Relaxed structures from a DFT study of an O vacancy near the interface of amorphous HfO2 on amorphous Al2O3

They can include metastable forms and reference structures, such as a clean host or a free molecule. Learned potentials proposed many of the starting structures, and made any amorphous part.

A reaction's end (Al52H2Hf40O157, charge +2), relaxed in r2SCAN:
251
Lattice="11 0 0 0 11 0 0 0 23.3476" pbc="T T T"
Al 3.325 7.146 0.023
O 0.773 4.506 0.148
Hf 0.082 6.544 0.214
Hf 4.707 2.305 0.437
Hf 1.195 9.467 0.359
O 9.693 3.091 0.528
O 3.773 5.437 0.537
O 2.432 0.142 0.554
O 7.152 7.274 0.623
Hf 8.193 1.851 0.833
Hf 4.547 9.985 0.945
Hf 8.134 8.938 1.11
O 1.765 7.565 1.2
O 10.122 8.233 1.16
O 4.451 7.797 1.327
O 8.604 10.977 1.486
O 7.531 4.986 1.569
O 0.981 1.909 1.669
Hf 5.412 5.799 1.798
O 6.337 9.806 1.789
O 5.107 3.75 1.946
O 4.456 1.146 2.005
Hf 0.115 3.754 2.123
O 10.283 5.711 2.062
O 0.961 9.751 2.402
Hf 2.323 0.643 2.722
O 7.133 1.775 2.686
O 3.517 9.913 2.656
O 1.734 4.354 2.96
Hf 2.998 7.972 3.053
Hf 10.8 8.084 3.137
O 8.44 8.995 3.179
Hf 8.458 5.253 3.322
Hf 7.356 10.849 3.347
O 4.045 6.277 3.399
O 9.565 3.475 3.509
O 6.652 6.475 3.466
Hf 5.239 2.578 3.637
O 1.361 6.979 3.716
O 3.423 1.74 4.087
O 9.457 6.917 4.221
O 7.078 3.975 4.309
O 1.174 0.778 4.38
O 8.931 0.484 4.488
O 4.437 4.161 4.544
Hf 2.538 5.176 4.544
Hf 7.484 7.945 4.735
O 6.393 9.75 4.796
Hf 8.375 2.452 4.948
O 10.81 9.002 4.942
O 3.196 8.482 4.966
O 6.396 1.556 5.148
Hf 5.694 5.565 5.383
Hf 10.718 10.962 5.418
O 1.793 3.487 5.471
O 7.756 6.034 5.702
O 5.748 7.559 5.818
Hf 2.52 1.54 5.971
O 4.082 0.178 6.101
O 10.29 1.999 6.135
O 1.255 6.043 6.138
Hf 4.603 9.224 6.053
O 10.028 5.069 6.2
Hf 10.365 7.136 6.206
O 8.598 8.53 6.301
O 3.83 5.721 6.458
O 4.133 2.678 6.719
O 8.141 3.093 6.832
O 1.377 10.909 6.764
Hf 0.677 4.059 6.993
Hf 5.572 1.227 7.134
O 6.169 4.905 7.262
Hf 8.274 5.005 7.38
O 0.735 8.167 7.406
O 9.866 10.601 7.397
O 7.66 0.79 7.531
Hf 7.864 9.818 7.609
Hf 2.449 6.938 7.661
O 5.828 10.068 7.718
O 1.602 2.314 7.81
O 3.633 8.646 7.859
Hf 9.409 1.728 8
Hf 4.42 4.198 8.005
O 9.394 6.766 8.066
O 2.154 4.882 8.184
Hf 0.651 9.972 8.348
O 10.104 3.776 8.412
O 5.837 2.627 8.602
O 3.969 0.824 8.77
O 4.211 5.967 9.31
O 10.986 0.787 9.373
O 8.396 9.352 9.427
Hf 4.32 9.895 9.449
O 7.96 5.034 9.5
Hf 2.173 1.611 9.642
O 1.799 6.944 9.621
O 3.486 3.336 9.722
O 2.139 10.367 9.742
H 7.076 4.737 9.847
O 8.854 2.129 9.934
Hf 9.501 7.538 9.934
O 0.017 8.766 10.021
O 5.863 8.491 10.082
Hf 2.375 5.166 10.249
Hf 9.61 3.986 10.376
O 5.823 0.066 10.462
Hf 5.254 2.146 10.467
O 0.916 3.776 10.477
O 5.736 4.101 10.776
Hf 4.819 6.987 10.907
O 10.235 5.952 10.982
O 3.557 8.691 11.057
Hf 7.21 9.741 11.126
Hf 10.142 0.889 11.288
O 3.574 1.389 11.265
Hf 1.509 8.994 11.467
O 1.173 1.464 11.648
O 8.42 7.963 11.567
O 8.209 0.374 11.816
H 8.182 4.292 11.915
O 3.27 5.996 11.94
O 10.113 2.841 12.005
O 6.327 6.312 12.078
O 10.923 10.16 12.145
Al 0.865 3.222 12.188
Al 6.553 4.402 12.25
O 6.362 2.383 12.616
Al 10.717 6.223 12.691
O 1.066 7.435 12.721
Al 2.677 1.237 12.762
O 0.68 4.803 13.049
Al 7.51 7.304 12.999
O 6.762 9.095 13.007
O 2.107 10.424 13.175
Al 8.068 1.472 13.285
O 2.233 2.956 13.337
O 9.069 6.175 13.498
O 9.817 0.865 13.639
Al 2.803 6.615 13.589
O 4.172 0.712 13.694
Al 0.281 10.739 13.874
O 6.715 4.638 14.001
O 3.547 8.226 13.957
Al 5.546 1.696 14.083
O 8.652 2.9 14.258
Al 8.451 4.636 14.289
Al 3.567 10.047 14.272
O 6.938 0.601 14.406
O 4.43 5.916 14.432
Al 6.799 9.839 14.629
Al 1.519 4.133 14.661
O 6.808 7.313 14.771
O 0.869 1.241 14.865
Al 10.222 2.175 14.914
O 1.988 5.875 15.036
Al 4.925 7.594 15.006
Al 5.415 4.688 15.18
O 10.781 9.705 15.209
O 10.79 3.912 15.316
O 5.168 9.538 15.276
O 5.195 2.891 15.376
O 8.175 9.299 15.613
O 3.013 10.789 15.786
O 8.457 5.273 15.947
Al 2.191 1.36 16.042
O 2.36 3.22 15.977
Al 8.181 7.46 15.982
O 9.963 7.171 16.201
O 9.62 1.277 16.311
Al 9.316 10.477 16.375
Al 10.266 5.269 16.504
Al 0.073 8.525 16.501
O 4.314 7.381 16.665
Al 2.314 6.315 16.787
O 5.871 4.962 16.915
Al 4.334 10.341 17.001
Al 5.506 2.432 17.133
O 1.641 7.978 17.13
O 5.299 0.764 17.265
O 7.249 2.897 17.358
Al 7.625 4.698 17.412
O 0.763 5.57 17.353
O 7.35 7.254 17.543
O 8.023 0.021 17.641
Al 8.509 1.701 17.592
O 10.355 9.75 17.636
O 2.519 1.574 17.74
Al 2.563 3.415 17.765
Al 5.592 7.668 17.841
O 3.214 5.207 17.865
O 9.654 4.426 18.001
O 5.531 9.389 18.031
O 2.976 10.101 18.215
O 4.424 3.198 18.405
Al 4.902 5.014 18.472
Al 2.131 8.687 18.689
Al 6.885 10.281 18.729
O 1.214 3.568 18.945
Al 0.211 5.058 19.037
O 7.653 5.173 19.121
O 9.134 2.102 19.155
O 5.317 6.615 19.197
Al 10.71 10.416 19.247
Al 2.703 0.536 19.256
Al 8.014 7.031 19.319
O 0.874 0.674 19.542
O 9.729 6.954 19.536
Al 8.869 3.889 19.633
O 7.64 8.902 19.563
O 0.699 9.027 19.676
O 3.078 7.945 19.947
O 1.138 6.292 19.959
O 6.717 0.473 20.109
Al 1.026 2.337 20.205
O 2.778 2.013 20.294
O 5.387 4.458 20.273
Al 4.006 3.231 20.389
O 9.471 10.822 20.405
Al 0.029 7.597 20.459
Al 8.288 1.317 20.56
O 10.334 4.253 20.568
O 3.798 10.666 20.552
Al 2.709 6.332 20.782
O 7.896 3.096 20.922
Al 5.73 6.111 21.003
O 7.273 7.001 21.05
O 3.006 4.55 21.117
Al 3.986 8.914 21.156
Al 5.297 0.341 21.266
Al 7.253 8.743 21.272
O 5.096 2.274 21.432
O 5.665 9.396 21.597
Al 6.413 3.513 21.673
O 4.329 6.98 21.729
O 0.49 2.405 21.913
O 0.117 8.11 22.177
Al 9.568 10.653 22.151
O 8.498 1.031 22.335
Al 10.397 3.862 22.358
O 1.955 6.345 22.431
O 6.376 5.12 22.453
O 8.434 9.321 22.457
O 9.468 5.546 22.729
O 3.118 8.958 22.798
Al 2.526 4.555 22.896
O 0.104 10.957 22.916
O 5.185 0.421 23.039
O 2.832 2.791 23.228
Al 1.355 1.529 23.277
O 6.649 2.733 23.323
Al 7.801 5.761 23.307

A reaction's end (Al52H2Hf40O157, charge +2), relaxed in r2SCAN:
251
Lattice="11 0 0 0 11 0 0 0 23.3476" pbc="T T T"
Al 3.311 7.159 0.03
O 0.758 4.51 0.144
Hf 0.063 6.551 0.227
Hf 1.194 9.49 0.339
Hf 4.701 2.3 0.446
O 2.429 0.16 0.545
O 9.677 3.088 0.516
O 3.767 5.451 0.536
O 7.107 7.243 0.65
Hf 8.18 1.843 0.812
Hf 4.521 9.992 0.969
O 10.066 8.233 1.133
Hf 8.076 8.93 1.073
O 1.736 7.596 1.198
O 4.42 7.828 1.336
O 8.586 10.974 1.468
O 7.508 4.974 1.597
O 0.978 1.927 1.667
Hf 5.397 5.821 1.819
O 6.319 9.806 1.794
O 4.436 1.142 2.012
O 5.09 3.756 1.955
O 10.227 5.673 2.032
Hf 0.072 3.759 2.121
O 0.907 9.831 2.365
Hf 2.348 0.704 2.728
O 7.103 1.772 2.663
O 3.47 9.933 2.685
O 1.689 4.391 2.963
Hf 2.938 8.002 3.089
Hf 10.722 8.241 3.106
O 8.458 9.014 3.152
Hf 8.459 5.269 3.343
O 3.969 6.297 3.348
Hf 7.378 10.864 3.337
O 9.548 3.479 3.516
O 6.614 6.467 3.492
Hf 5.284 2.616 3.66
O 1.248 7.102 3.722
O 3.462 1.813 4.103
O 9.46 6.966 4.186
O 7.076 3.975 4.334
O 1.245 0.828 4.409
O 8.947 0.51 4.475
Hf 2.587 5.152 4.504
O 4.49 4.231 4.561
Hf 7.501 7.953 4.727
O 6.367 9.743 4.736
Hf 8.381 2.474 4.995
O 3.235 8.446 5.022
O 10.817 9.093 4.951
O 6.435 1.575 5.194
Hf 10.754 0.056 5.425
O 1.882 3.514 5.492
Hf 5.766 5.565 5.484
O 7.806 6.03 5.666
O 5.778 7.563 5.869
Hf 2.601 1.593 6.019
Hf 4.661 9.279 6.042
O 4.17 0.242 6.076
O 10.283 2.021 6.113
O 10.132 5.11 6.109
O 1.426 6.07 6.067
Hf 10.578 7.195 6.078
O 8.59 8.62 6.233
O 3.893 5.656 6.632
O 4.277 2.764 6.786
O 1.398 10.997 6.799
O 8.184 3.168 6.864
Hf 0.735 4.178 6.979
Hf 5.622 1.274 7.22
O 0.95 8.193 7.347
O 6.337 4.977 7.373
Hf 8.437 5.106 7.399
O 9.885 10.634 7.395
O 7.692 0.851 7.587
Hf 7.901 9.854 7.582
Hf 2.614 6.973 7.653
O 5.866 10.148 7.695
O 1.635 2.451 7.785
O 9.594 6.924 7.839
O 3.729 8.698 7.9
Hf 9.453 1.762 8
Hf 4.663 4.186 8.16
O 10.182 3.78 8.343
Hf 0.641 9.952 8.332
O 1.596 5.347 8.45
O 3.877 0.873 8.621
O 5.878 2.673 8.903
O 0.013 0.847 9.349
O 4.176 5.905 9.31
O 8.383 9.248 9.366
O 8.407 5.421 9.49
Hf 4.304 10.081 9.451
Hf 2.161 1.692 9.599
O 3.333 3.473 9.61
O 2.1 10.389 9.71
Hf 9.415 7.353 9.829
O 8.909 2.214 9.926
O 0.01 8.648 9.901
O 5.781 8.543 9.998
O 2.322 7.282 10.072
Hf 9.74 4.059 10.271
Hf 2.371 5.164 10.301
O 5.866 0.079 10.43
O 0.945 3.724 10.49
Hf 5.391 2.167 10.842
Hf 4.466 7.314 10.785
O 10.489 5.983 10.944
Hf 7.226 9.69 11.055
O 3.594 1.373 11.192
Hf 10.166 0.939 11.27
H 7.644 4.441 11.29
Hf 1.49 8.982 11.336
O 3.613 9.101 11.25
O 8.311 7.811 11.453
O 5.032 3.927 11.616
O 1.19 1.474 11.657
H 7.819 3.834 11.703
O 8.3 0.269 11.752
O 10.108 2.932 12.018
O 3.345 5.949 12.137
O 5.909 6.625 12.128
O 10.946 10.156 12.056
Al 0.87 3.219 12.219
O 6.479 1.957 12.626
Al 2.701 1.2 12.732
Al 10.675 6.191 12.683
Al 5.133 5.173 12.786
O 0.982 7.469 12.785
Al 7.395 7.291 12.905
O 6.86 9.105 12.978
O 0.771 4.849 13.051
O 2.092 10.428 13.216
Al 8.079 1.312 13.294
O 8.953 6.006 13.331
O 2.249 2.925 13.352
O 9.857 0.85 13.593
Al 2.462 6.703 13.555
O 4.206 0.651 13.65
Al 0.306 10.698 13.837
O 6.533 4.537 13.895
O 3.466 8.127 13.998
Al 5.625 1.53 14.136
O 8.606 2.835 14.233
Al 8.254 4.546 14.194
Al 3.566 9.998 14.251
O 4.494 5.682 14.439
O 7.022 0.463 14.544
Al 6.814 9.702 14.643
Al 1.567 4.097 14.675
O 6.772 7.263 14.712
O 0.867 1.205 14.884
Al 10.22 2.147 14.89
Al 4.87 7.484 14.97
O 2.014 5.847 15.067
O 5.149 9.43 15.221
O 10.766 9.657 15.167
O 10.834 3.852 15.288
Al 5.463 4.474 15.311
O 5.265 2.686 15.487
O 8.175 9.183 15.651
O 3.093 10.804 15.781
O 8.401 5.201 15.862
Al 8.167 7.351 15.938
Al 2.198 1.338 16.034
O 2.413 3.194 15.987
O 9.964 7.083 16.109
O 9.622 1.234 16.284
Al 10.262 5.201 16.437
Al 9.288 10.427 16.364
Al 0.05 8.468 16.46
O 4.278 7.217 16.619
Al 2.332 6.273 16.815
O 5.879 4.884 16.976
Al 4.296 10.284 17.043
O 1.621 7.933 17.124
Al 5.549 2.294 17.269
O 0.743 5.526 17.336
O 7.267 2.848 17.424
Al 7.662 4.681 17.432
O 5.38 0.611 17.521
O 7.336 7.129 17.499
O 8.028 0 17.63
Al 8.558 1.67 17.594
O 10.347 9.692 17.606
O 2.54 1.533 17.736
Al 2.561 3.368 17.786
Al 5.572 7.546 17.79
O 9.592 4.404 17.945
O 3.203 5.141 17.911
O 5.474 9.254 17.953
O 2.923 10.065 18.212
O 4.43 3.125 18.445
Al 4.899 4.938 18.522
Al 6.746 10.324 18.621
Al 2.084 8.649 18.691
O 1.165 3.523 18.917
Al 0.191 5.037 19.017
O 9.179 2.067 19.165
O 7.641 5.146 19.152
O 5.296 6.563 19.188
Al 10.674 10.375 19.223
Al 2.671 0.504 19.266
Al 7.983 7.027 19.3
O 0.839 0.641 19.518
O 9.701 6.955 19.503
O 7.556 8.91 19.464
Al 8.841 3.852 19.636
O 0.667 9 19.678
O 3.055 7.923 19.939
O 1.111 6.271 19.953
O 6.691 0.447 20.102
Al 0.97 2.304 20.19
O 2.727 1.993 20.297
O 5.347 4.433 20.303
Al 3.959 3.201 20.433
O 9.444 10.771 20.394
Al 8.268 1.27 20.539
O 10.305 4.248 20.548
Al 10.993 7.572 20.459
O 3.778 10.652 20.537
Al 2.685 6.319 20.785
O 7.849 3.041 20.881
Al 5.728 6.109 21.004
O 7.247 7.035 21.017
O 2.966 4.538 21.125
Al 3.97 8.896 21.147
Al 7.228 8.784 21.186
Al 5.28 0.319 21.271
O 5.065 2.251 21.448
O 5.641 9.398 21.576
Al 6.393 3.497 21.66
O 4.317 6.976 21.724
O 0.47 2.408 21.907
Al 9.553 10.629 22.142
O 0.086 8.101 22.169
O 8.494 1.018 22.318
Al 10.389 3.871 22.352
O 6.406 5.112 22.425
O 1.942 6.355 22.436
O 8.385 9.315 22.43
O 9.453 5.544 22.72
O 3.105 8.966 22.787
Al 2.513 4.566 22.909
O 0.093 10.959 22.892
O 5.18 0.408 23.05
O 2.828 2.8 23.233
Al 1.348 1.545 23.274
O 6.636 2.734 23.315
Al 7.795 5.735 23.339

A reaction's end (Al52H2Hf40O157, charge +2), relaxed in r2SCAN:
251
Lattice="11 0 0 0 11 0 0 0 23.3476" pbc="T T T"
Al 3.314 7.156 0.029
O 0.76 4.509 0.149
Hf 0.063 6.547 0.232
Hf 4.697 2.278 0.435
Hf 1.196 9.485 0.351
O 9.678 3.079 0.519
O 3.761 5.445 0.539
O 2.425 0.152 0.558
O 7.138 7.263 0.62
Hf 8.18 1.837 0.821
Hf 4.526 9.984 0.99
Hf 8.096 8.937 1.099
O 1.754 7.589 1.181
O 10.087 8.232 1.153
O 4.43 7.817 1.339
O 8.603 10.976 1.49
O 7.49 4.975 1.589
O 0.98 1.921 1.677
Hf 5.37 5.796 1.834
O 6.331 9.812 1.801
O 5.075 3.736 1.948
O 4.429 1.128 2.011
O 10.205 5.652 2.029
Hf 0.076 3.755 2.131
O 0.91 9.822 2.379
Hf 2.334 0.685 2.743
O 7.09 1.763 2.654
O 3.468 9.917 2.697
O 1.677 4.385 2.995
Hf 2.918 7.979 3.078
Hf 10.697 8.256 3.148
O 8.457 9.008 3.179
Hf 8.453 5.258 3.328
O 3.942 6.269 3.339
Hf 7.379 10.868 3.364
O 9.553 3.474 3.538
O 6.613 6.442 3.506
Hf 5.271 2.598 3.647
O 1.218 7.107 3.706
O 3.454 1.795 4.112
O 9.441 6.945 4.208
O 7.081 3.962 4.349
O 1.228 0.808 4.43
O 8.952 0.52 4.498
Hf 2.59 5.13 4.545
O 4.499 4.21 4.561
Hf 7.477 7.923 4.738
O 6.338 9.713 4.717
Hf 8.384 2.481 5.021
O 3.208 8.413 5.011
O 10.79 9.089 4.996
O 6.439 1.537 5.161
Hf 10.746 0.051 5.471
O 1.857 3.489 5.513
Hf 5.763 5.524 5.538
O 7.786 6.026 5.736
O 5.745 7.526 5.858
Hf 2.588 1.584 6.037
Hf 4.641 9.242 6.012
O 4.131 0.201 6.074
O 1.39 6.044 6.063
Hf 10.548 7.182 6.131
O 10.284 2.027 6.178
O 10.091 5.114 6.177
O 8.551 8.603 6.259
O 3.873 5.606 6.618
O 4.263 2.739 6.805
O 1.379 10.987 6.835
O 8.15 3.16 6.89
Hf 0.679 4.127 6.996
Hf 5.624 1.216 7.149
O 0.931 8.169 7.363
O 9.87 10.589 7.442
O 6.325 4.982 7.454
Hf 8.422 5.1 7.474
O 7.698 0.792 7.554
Hf 7.906 9.798 7.644
Hf 2.598 6.914 7.666
O 5.867 10.09 7.674
O 1.625 2.428 7.815
O 9.576 6.951 7.929
O 3.715 8.665 7.876
Hf 9.414 1.756 8.048
Hf 4.695 4.121 8.245
O 10.11 3.776 8.405
O 1.513 5.312 8.433
Hf 0.629 9.91 8.36
O 3.881 0.833 8.663
O 5.907 2.513 8.756
O 4.059 5.909 9.206
O 10.976 0.818 9.374
Hf 4.276 9.989 9.399
O 8.359 9.175 9.472
Hf 2.154 1.653 9.609
O 8.406 5.454 9.572
O 3.316 3.453 9.678
O 2.101 10.362 9.713
Hf 9.399 7.327 9.924
O 10.976 8.634 9.945
O 8.864 2.195 9.986
O 2.262 7.29 9.984
O 5.778 8.51 10.046
O 5.897 0.067 10.339
Hf 2.26 5.151 10.292
Hf 9.68 4.025 10.382
O 0.901 3.64 10.478
Hf 5.415 2.079 10.688
O 5.591 4.068 10.812
Hf 4.413 7.191 10.751
O 10.595 5.974 10.973
Hf 7.163 9.727 11.052
O 3.629 1.407 11.22
O 3.614 9.028 11.21
Hf 10.17 0.877 11.3
Hf 1.516 8.931 11.356
O 1.217 1.388 11.632
O 8.241 0.286 11.77
H 8.124 4.461 11.817
O 8.335 7.722 11.767
Al 6.5 4.806 12.029
O 3.273 5.935 11.983
O 5.965 6.512 11.992
O 10.155 2.848 12.08
O 10.933 10.11 12.088
Al 0.93 3.108 12.204
O 6.406 2.116 12.568
Al 2.729 1.136 12.729
Al 0.066 6.156 12.665
H 8.941 6.475 12.751
O 1.223 7.456 12.813
Al 6.988 7.557 12.932
O 0.963 4.731 12.986
O 6.564 9.271 12.975
O 2.09 10.418 13.212
Al 8.059 1.371 13.262
O 2.277 2.794 13.38
O 9.426 5.923 13.429
O 9.821 0.806 13.605
Al 2.849 6.585 13.617
O 4.231 0.608 13.653
O 6.734 4.707 13.802
Al 0.3 10.681 13.85
O 3.564 8.204 14.006
Al 5.571 1.617 14.086
O 8.602 2.809 14.247
Al 8.454 4.52 14.196
Al 3.544 10.011 14.274
O 6.98 0.579 14.49
O 4.457 5.922 14.475
Al 1.592 4.059 14.653
O 6.777 7.349 14.706
Al 6.757 9.856 14.684
O 0.824 1.193 14.905
Al 10.215 2.124 14.881
Al 5.484 4.678 15.098
O 2.013 5.821 15.056
Al 4.868 7.593 15.095
O 10.798 3.888 15.215
O 10.763 9.663 15.19
O 5.254 2.901 15.285
O 5.157 9.503 15.352
O 8.164 9.273 15.589
O 8.426 5.243 15.828
O 3.002 10.77 15.78
O 2.377 3.176 15.995
Al 8.168 7.456 15.951
Al 2.162 1.32 16.053
O 9.94 7.136 16.155
O 9.595 1.251 16.288
Al 10.253 5.225 16.433
Al 9.316 10.453 16.35
Al 0.058 8.491 16.485
O 4.297 7.373 16.739
Al 2.279 6.269 16.806
O 5.883 4.932 16.861
Al 4.325 10.34 17.004
O 5.267 0.784 17.145
Al 5.5 2.448 17.074
O 1.62 7.941 17.127
O 7.244 2.872 17.319
O 0.717 5.539 17.335
Al 7.652 4.663 17.358
O 7.334 7.245 17.505
Al 8.488 1.669 17.567
O 10.345 9.723 17.62
O 8.014 10.986 17.625
O 2.489 1.542 17.753
Al 2.557 3.378 17.785
O 9.585 4.385 17.911
O 3.195 5.183 17.883
Al 5.59 7.688 17.884
O 5.53 9.412 18.072
O 2.965 10.081 18.214
O 4.429 3.182 18.37
Al 4.91 4.999 18.439
Al 2.121 8.662 18.68
Al 6.923 10.244 18.753
O 1.17 3.557 18.927
Al 0.171 5.064 19.027
O 9.114 2.076 19.131
O 7.633 5.146 19.076
O 5.328 6.591 19.197
Al 10.699 10.393 19.237
Al 2.685 0.514 19.267
Al 8.019 6.981 19.3
O 9.747 6.871 19.489
O 7.68 8.854 19.549
O 0.858 0.65 19.561
Al 8.835 3.857 19.602
O 0.678 8.995 19.66
O 1.14 6.27 19.948
O 3.073 7.932 19.942
O 6.715 0.453 20.099
Al 1.007 2.33 20.196
O 2.763 2.02 20.271
O 5.378 4.436 20.262
Al 3.999 3.224 20.393
Al 0.018 7.563 20.45
O 9.454 10.8 20.391
Al 8.278 1.301 20.55
O 10.294 4.241 20.537
O 3.779 10.662 20.556
Al 2.705 6.321 20.784
O 7.873 3.073 20.899
Al 5.724 6.09 21.002
O 7.279 6.968 21.028
O 3.002 4.542 21.124
Al 3.981 8.904 21.152
Al 5.292 0.316 21.262
Al 7.258 8.706 21.259
O 5.082 2.25 21.428
O 5.672 9.38 21.535
Al 6.399 3.494 21.665
O 4.328 6.974 21.727
O 0.483 2.417 21.908
Al 9.559 10.637 22.139
O 0.079 8.088 22.162
O 8.491 1.018 22.323
Al 10.38 3.87 22.35
O 6.376 5.1 22.44
O 1.945 6.348 22.429
O 8.414 9.313 22.451
O 9.451 5.536 22.722
O 3.119 8.967 22.792
Al 2.515 4.56 22.901
O 0.097 10.956 22.894
O 5.175 0.387 23.04
O 2.828 2.792 23.23
Al 1.347 1.542 23.281
O 6.632 2.718 23.315
Al 7.785 5.734 23.327
